Relaxed crystal structures

Co8RuGe8Te7 (P1), relaxed in r2SCAN:
{"group": "P1", "cell": {"a": 6.141, "b": 6.179, "c": 11.024, "alpha": 89.48, "beta": 89.74, "gamma": 89.56}, "sites": [["Co", "1a", 0, 0.1105, 0.1108], ["Co", "1a", 0.0023, 0.8937, 0.8844], ["Co", "1a", 0.4794, 0.8989, 0.6164], ["Co", "1a", 0.5, 0.1053, 0.3926], ["Co", "1a", 0.5003, 0.3959, 0.8906], ["Co", "1a", 0.4983, 0.6115, 0.1143], ["Co", "1a", -0.0017, 0.6048, 0.3942], ["Co", "1a", 0.0063, 0.3707, 0.6194], ["Ge", "1a", 0.162, 0.2261, 0.9245], ["Ge", "1a", 0.8365, 0.7751, 0.0701], ["Ge", "1a", 0.328, 0.7733, 0.4367], ["Ge", "1a", 0.673, 0.2161, 0.5712], ["Ge", "1a", 0.6628, 0.2759, 0.0711], ["Ge", "1a", 0.3381, 0.731, 0.9317], ["Ge", "1a", 0.8558, 0.7429, 0.5782], ["Ge", "1a", 0.1616, 0.2586, 0.4402], ["Ru", "1a", 0.1152, 0.0019, 0.6768], ["Te", "1a", 0.8804, 0.9858, 0.3253], ["Te", "1a", 0.3809, 0.991, 0.1776], ["Te", "1a", 0.6181, 0.0197, 0.8247], ["Te", "1a", 0.6165, 0.4885, 0.3304], ["Te", "1a", 0.3817, 0.5123, 0.6776], ["Te", "1a", 0.8794, 0.5175, 0.8279], ["Te", "1a", 0.117, 0.4886, 0.178]]}

Co8RuGe8Te7 (P1), relaxed in r2SCANh:
{"group": "P1", "cell": {"a": 6.145, "b": 6.172, "c": 10.986, "alpha": 89.13, "beta": 89.96, "gamma": 89.72}, "sites": [["Co", "1a", 0, 0.1105, 0.1108], ["Co", "1a", 0.0015, 0.8917, 0.8877], ["Co", "1a", 0.4891, 0.8927, 0.6132], ["Co", "1a", 0.5017, 0.1016, 0.3919], ["Co", "1a", 0.5022, 0.396, 0.8895], ["Co", "1a", 0.5001, 0.61, 0.1142], ["Co", "1a", -0.0003, 0.5999, 0.3918], ["Co", "1a", 0.0093, 0.3698, 0.6223], ["Ge", "1a", 0.1637, 0.2224, 0.9202], ["Ge", "1a", 0.8369, 0.7743, 0.0723], ["Ge", "1a", 0.3309, 0.767, 0.434], ["Ge", "1a", 0.6734, 0.2147, 0.5709], ["Ge", "1a", 0.663, 0.2752, 0.0709], ["Ge", "1a", 0.3412, 0.7302, 0.931], ["Ge", "1a", 0.8566, 0.7429, 0.5729], ["Ge", "1a", 0.1616, 0.2502, 0.4409], ["Ru", "1a", 0.121, -0.0098, 0.6688], ["Te", "1a", 0.8806, 0.9827, 0.3245], ["Te", "1a", 0.3809, 0.9887, 0.1762], ["Te", "1a", 0.6217, 0.0205, 0.8245], ["Te", "1a", 0.6177, 0.4843, 0.3297], ["Te", "1a", 0.3873, 0.511, 0.6774], ["Te", "1a", 0.8796, 0.5222, 0.8294], ["Te", "1a", 0.1189, 0.4865, 0.1764]]}

Co7Ge8WTe8 (P1), relaxed in r2SCAN:
{"group": "P1", "cell": {"a": 6.245, "b": 6.263, "c": 11.267, "alpha": 90.77, "beta": 90.07, "gamma": 89.11}, "sites": [["W", "1a", 0.0156, 0.071, 0.0903], ["Co", "1a", -0.0069, 0.8894, 0.8917], ["Co", "1a", 0.5023, 0.8907, 0.6093], ["Co", "1a", 0.5039, 0.108, 0.3917], ["Co", "1a", 0.4991, 0.3978, 0.8828], ["Co", "1a", 0.4892, 0.5996, 0.1109], ["Co", "1a", 0.0023, 0.6073, 0.3899], ["Co", "1a", -0.0005, 0.3906, 0.607], ["Ge", "1a", 0.1664, 0.2526, 0.9169], ["Ge", "1a", 0.8113, 0.74, 0.069], ["Ge", "1a", 0.3382, 0.7735, 0.4322], ["Ge", "1a", 0.6645, 0.226, 0.5675], ["Ge", "1a", 0.6604, 0.2769, 0.0646], ["Ge", "1a", 0.3332, 0.7319, 0.935], ["Ge", "1a", 0.8369, 0.7256, 0.5658], ["Ge", "1a", 0.1651, 0.2714, 0.4315], ["Te", "1a", 0.1209, 0.0144, 0.6729], ["Te", "1a", 0.8884, 0.9852, 0.3263], ["Te", "1a", 0.4006, 0.9891, 0.1825], ["Te", "1a", 0.6119, 0.0126, 0.8236], ["Te", "1a", 0.6199, 0.4841, 0.3254], ["Te", "1a", 0.3808, 0.5139, 0.6715], ["Te", "1a", 0.8764, 0.5135, 0.8154], ["Te", "1a", 0.1157, 0.4816, 0.1786]]}

Co7Ge8TaTe8 (P1), relaxed in r2SCAN:
{"group": "P1", "cell": {"a": 6.262, "b": 6.258, "c": 11.359, "alpha": 90.5, "beta": 89.99, "gamma": 89.01}, "sites": [["Ta", "1a", 0.0239, 0.0641, 0.0917], ["Co", "1a", -0.0054, 0.8871, 0.8882], ["Co", "1a", 0.5025, 0.8905, 0.6094], ["Co", "1a", 0.5072, 0.11, 0.3945], ["Co", "1a", 0.4965, 0.3978, 0.8812], ["Co", "1a", 0.4853, 0.6011, 0.1102], ["Co", "1a", 0.0043, 0.6084, 0.3911], ["Co", "1a", -0.0005, 0.3903, 0.6072], ["Ge", "1a", 0.1616, 0.2545, 0.9123], ["Ge", "1a", 0.802, 0.741, 0.0631], ["Ge", "1a", 0.3407, 0.7728, 0.434], ["Ge", "1a", 0.665, 0.2271, 0.5689], ["Ge", "1a", 0.6589, 0.2828, 0.0617], ["Ge", "1a", 0.3308, 0.7314, 0.9339], ["Ge", "1a", 0.8373, 0.7255, 0.5658], ["Ge", "1a", 0.1672, 0.2732, 0.4331], ["Te", "1a", 0.1202, 0.0126, 0.6722], ["Te", "1a", 0.8916, 0.9875, 0.3324], ["Te", "1a", 0.4111, 0.9874, 0.1881], ["Te", "1a", 0.6118, 0.0116, 0.8234], ["Te", "1a", 0.621, 0.4851, 0.3256], ["Te", "1a", 0.3801, 0.5132, 0.6711], ["Te", "1a", 0.8747, 0.5135, 0.8133], ["Te", "1a", 0.1133, 0.49, 0.1793]]}

Co8RhGe8Te7 (P1), relaxed in r2SCAN:
{"group": "P1", "cell": {"a": 6.158, "b": 6.199, "c": 10.98, "alpha": 90.24, "beta": 89.96, "gamma": 89.79}, "sites": [["Co", "1a", 0, 0.1105, 0.1108], ["Co", "1a", 0.0006, 0.8847, 0.8798], ["Co", "1a", 0.5024, 0.9055, 0.6139], ["Co", "1a", 0.5009, 0.1123, 0.3931], ["Co", "1a", 0.5003, 0.3903, 0.8905], ["Co", "1a", 0.4989, 0.6123, 0.1139], ["Co", "1a", 0.0023, 0.6144, 0.3955], ["Co", "1a", 0.0005, 0.4003, 0.6179], ["Ge", "1a", 0.1629, 0.2226, 0.9235], ["Ge", "1a", 0.8368, 0.7755, 0.0722], ["Ge", "1a", 0.334, 0.7804, 0.4374], ["Ge", "1a", 0.6767, 0.2307, 0.5708], ["Ge", "1a", 0.6617, 0.2747, 0.072], ["Ge", "1a", 0.3409, 0.7269, 0.9301], ["Ge", "1a", 0.8715, 0.7642, 0.5842], ["Ge", "1a", 0.1608, 0.2653, 0.4439], ["Rh", "1a", 0.133, 0.0208, 0.6793], ["Te", "1a", 0.8809, 0.9915, 0.327], ["Te", "1a", 0.3799, 0.9926, 0.1778], ["Te", "1a", 0.6171, 0.0148, 0.8242], ["Te", "1a", 0.6192, 0.4938, 0.3311], ["Te", "1a", 0.3823, 0.5229, 0.6771], ["Te", "1a", 0.8768, 0.5053, 0.8309], ["Te", "1a", 0.1184, 0.4908, 0.1788]]}

Co7Ge8NbTe8 (P1), relaxed in r2SCAN:
{"group": "P1", "cell": {"a": 6.259, "b": 6.218, "c": 11.402, "alpha": 90.09, "beta": 89.5, "gamma": 88.91}, "sites": [["Nb", "1a", 0.038, 0.0563, 0.0985], ["Co", "1a", -0.0075, 0.8844, 0.8845], ["Co", "1a", 0.5009, 0.8882, 0.612], ["Co", "1a", 0.5114, 0.1115, 0.399], ["Co", "1a", 0.4935, 0.3942, 0.8846], ["Co", "1a", 0.4871, 0.6054, 0.1108], ["Co", "1a", 0.0064, 0.6092, 0.3931], ["Co", "1a", 0, 0.3888, 0.6101], ["Ge", "1a", 0.1519, 0.249, 0.9152], ["Ge", "1a", 0.7999, 0.7514, 0.0568], ["Ge", "1a", 0.3427, 0.7723, 0.4373], ["Ge", "1a", 0.6657, 0.2271, 0.5722], ["Ge", "1a", 0.666, 0.2825, 0.0632], ["Ge", "1a", 0.327, 0.7304, 0.9348], ["Ge", "1a", 0.8369, 0.7248, 0.5676], ["Ge", "1a", 0.1702, 0.2744, 0.4363], ["Te", "1a", 0.1164, 0.0082, 0.675], ["Te", "1a", 0.8957, 0.9905, 0.3369], ["Te", "1a", 0.4225, 0.9908, 0.1953], ["Te", "1a", 0.6097, 0.01, 0.8243], ["Te", "1a", 0.6238, 0.4866, 0.3273], ["Te", "1a", 0.3792, 0.5098, 0.6746], ["Te", "1a", 0.8725, 0.5128, 0.8154], ["Te", "1a", 0.1147, 0.4976, 0.1803]]}

Co8PdGe8Te7 (P1), relaxed in r2SCAN:
{"group": "P1", "cell": {"a": 6.146, "b": 6.183, "c": 11.06, "alpha": 89.98, "beta": 90.15, "gamma": 89.86}, "sites": [["Co", "1a", 0, 0.1105, 0.1108], ["Co", "1a", -0.0043, 0.8846, 0.8908], ["Co", "1a", 0.509, 0.899, 0.609], ["Co", "1a", 0.5039, 0.1104, 0.3915], ["Co", "1a", 0.4977, 0.3911, 0.8895], ["Co", "1a", 0.4998, 0.6107, 0.1132], ["Co", "1a", 0.0042, 0.6115, 0.3921], ["Co", "1a", -0.0037, 0.404, 0.6152], ["Ge", "1a", 0.159, 0.221, 0.9243], ["Ge", "1a", 0.8374, 0.7735, 0.0713], ["Ge", "1a", 0.3387, 0.7761, 0.434], ["Ge", "1a", 0.6725, 0.2318, 0.569], ["Ge", "1a", 0.6627, 0.2749, 0.0688], ["Ge", "1a", 0.3356, 0.7273, 0.9321], ["Ge", "1a", 0.8555, 0.7475, 0.5733], ["Ge", "1a", 0.1639, 0.2626, 0.4441], ["Pd", "1a", 0.1142, 0.0087, 0.6702], ["Te", "1a", 0.8844, 0.991, 0.3246], ["Te", "1a", 0.3819, 0.9915, 0.1768], ["Te", "1a", 0.6157, 0.0135, 0.823], ["Te", "1a", 0.6209, 0.4912, 0.3275], ["Te", "1a", 0.3785, 0.5213, 0.6773], ["Te", "1a", 0.8772, 0.5108, 0.8281], ["Te", "1a", 0.1201, 0.4885, 0.1779]]}

Co8AuGe8Te7 (P1), relaxed in r2SCAN:
{"group": "P1", "cell": {"a": 6.169, "b": 6.206, "c": 11.098, "alpha": 90.08, "beta": 90.19, "gamma": 90.03}, "sites": [["Co", "1a", 0, 0.1105, 0.1108], ["Co", "1a", -0.0029, 0.8824, 0.8925], ["Co", "1a", 0.5115, 0.8946, 0.6076], ["Co", "1a", 0.503, 0.1105, 0.3901], ["Co", "1a", 0.4991, 0.3898, 0.8893], ["Co", "1a", 0.5006, 0.6096, 0.1125], ["Co", "1a", 0.0051, 0.6118, 0.3896], ["Co", "1a", -0.004, 0.4052, 0.6131], ["Ge", "1a", 0.1611, 0.2193, 0.9254], ["Ge", "1a", 0.837, 0.773, 0.0714], ["Ge", "1a", 0.3399, 0.7755, 0.4313], ["Ge", "1a", 0.6672, 0.2317, 0.5682], ["Ge", "1a", 0.6633, 0.2739, 0.0683], ["Ge", "1a", 0.3374, 0.7254, 0.9319], ["Ge", "1a", 0.844, 0.7343, 0.5678], ["Ge", "1a", 0.1643, 0.2659, 0.4403], ["Au", "1a", 0.1107, 0.0121, 0.675], ["Te", "1a", 0.8836, 0.9914, 0.324], ["Te", "1a", 0.3816, 0.9908, 0.1755], ["Te", "1a", 0.6177, 0.0114, 0.8236], ["Te", "1a", 0.6211, 0.4904, 0.3257], ["Te", "1a", 0.3796, 0.5165, 0.6771], ["Te", "1a", 0.8787, 0.5103, 0.8276], ["Te", "1a", 0.1203, 0.4881, 0.1765]]}

AgCo7Ge8Te8 (P1), relaxed in r2SCAN:
{"group": "P1", "cell": {"a": 6.242, "b": 6.27, "c": 11.356, "alpha": 89.36, "beta": 89.99, "gamma": 90.06}, "sites": [["Ag", "1a", -0.0099, 0.1258, 0.113], ["Co", "1a", 0.0016, 0.8817, 0.8832], ["Co", "1a", 0.5012, 0.888, 0.6108], ["Co", "1a", 0.5, 0.1144, 0.3957], ["Co", "1a", 0.4929, 0.389, 0.8841], ["Co", "1a", 0.5003, 0.6258, 0.1118], ["Co", "1a", 0.0056, 0.6115, 0.3935], ["Co", "1a", -0.0013, 0.3894, 0.6108], ["Ge", "1a", 0.1662, 0.2165, 0.9094], ["Ge", "1a", 0.8323, 0.7577, 0.055], ["Ge", "1a", 0.3425, 0.7744, 0.4345], ["Ge", "1a", 0.6616, 0.2275, 0.5708], ["Ge", "1a", 0.625, 0.2886, 0.0662], ["Ge", "1a", 0.3366, 0.7268, 0.9315], ["Ge", "1a", 0.8353, 0.7231, 0.5691], ["Ge", "1a", 0.1625, 0.2761, 0.4342], ["Te", "1a", 0.1213, 0.007, 0.6711], ["Te", "1a", 0.8762, 0.988, 0.3431], ["Te", "1a", 0.3959, 0.9956, 0.187], ["Te", "1a", 0.6212, 0.0063, 0.8208], ["Te", "1a", 0.6235, 0.4922, 0.3264], ["Te", "1a", 0.3783, 0.5103, 0.6739], ["Te", "1a", 0.8763, 0.5044, 0.8197], ["Te", "1a", 0.1248, 0.5287, 0.1829]]}
